Relaxed structures: VNi2Ga

Films of VNi2Ga with (100) faces were cut to different thicknesses. Each has the bulk's composition, and bare surfaces. Indices refer to the conventional cell of the ordered crystal (I4/mmm). On the cubic axes of the simpler crystal in which V and Ga aren't told apart, (100) is of the type {110}. The in-plane lattice was held at the bulk's, and all atoms relaxed.

The (100) surface of VNi2Ga (I4/mmm), 3.9 Å film, relaxed in PBEsol:
8
Lattice="6.0884 0 0 0 3.9235 0 0 0 14.9614" pbc="T T F"
Ga 0 1.962 6.346
Ni 1.602 0 6.637
Ni 4.487 0 6.637
V 3.044 1.962 6.667
V 0 0 8.295
Ni 1.442 1.962 8.324
Ni 4.646 1.962 8.324
Ga 3.044 0 8.616

The (100) surface of VNi2Ga (I4/mmm), 5.9 Å film, relaxed in PBEsol:
12
Lattice="6.0884 0 0 0 3.9235 0 0 0 16.9229" pbc="T T F"
Ga 0 1.962 6.442
V 3.044 1.962 6.534
Ni 1.534 0 6.635
Ni 4.554 0 6.635
V 0 0 8.461
Ga 3.044 0 8.461
Ni 1.556 1.962 8.461
Ni 4.532 1.962 8.461
Ni 1.534 0 10.288
Ni 4.554 0 10.288
V 3.044 1.962 10.389
Ga 0 1.962 10.481

The (100) surface of VNi2Ga (I4/mmm), 7.8 Å film, relaxed in PBEsol:
16
Lattice="6.0884 0 0 0 3.9235 0 0 0 18.8843" pbc="T T F"
Ga 0 1.962 6.418
V 3.044 1.962 6.507
Ni 1.599 0 6.656
Ni 4.49 0 6.656
V 0 0 8.392
Ni 1.582 1.962 8.371
Ni 4.506 1.962 8.371
Ga 3.044 0 8.599
Ga 0 1.962 10.285
Ni 1.462 0 10.513
Ni 4.626 0 10.513
V 3.044 1.962 10.492
Ni 1.446 1.962 12.229
Ni 4.643 1.962 12.229
V 0 0 12.377
Ga 3.044 0 12.467
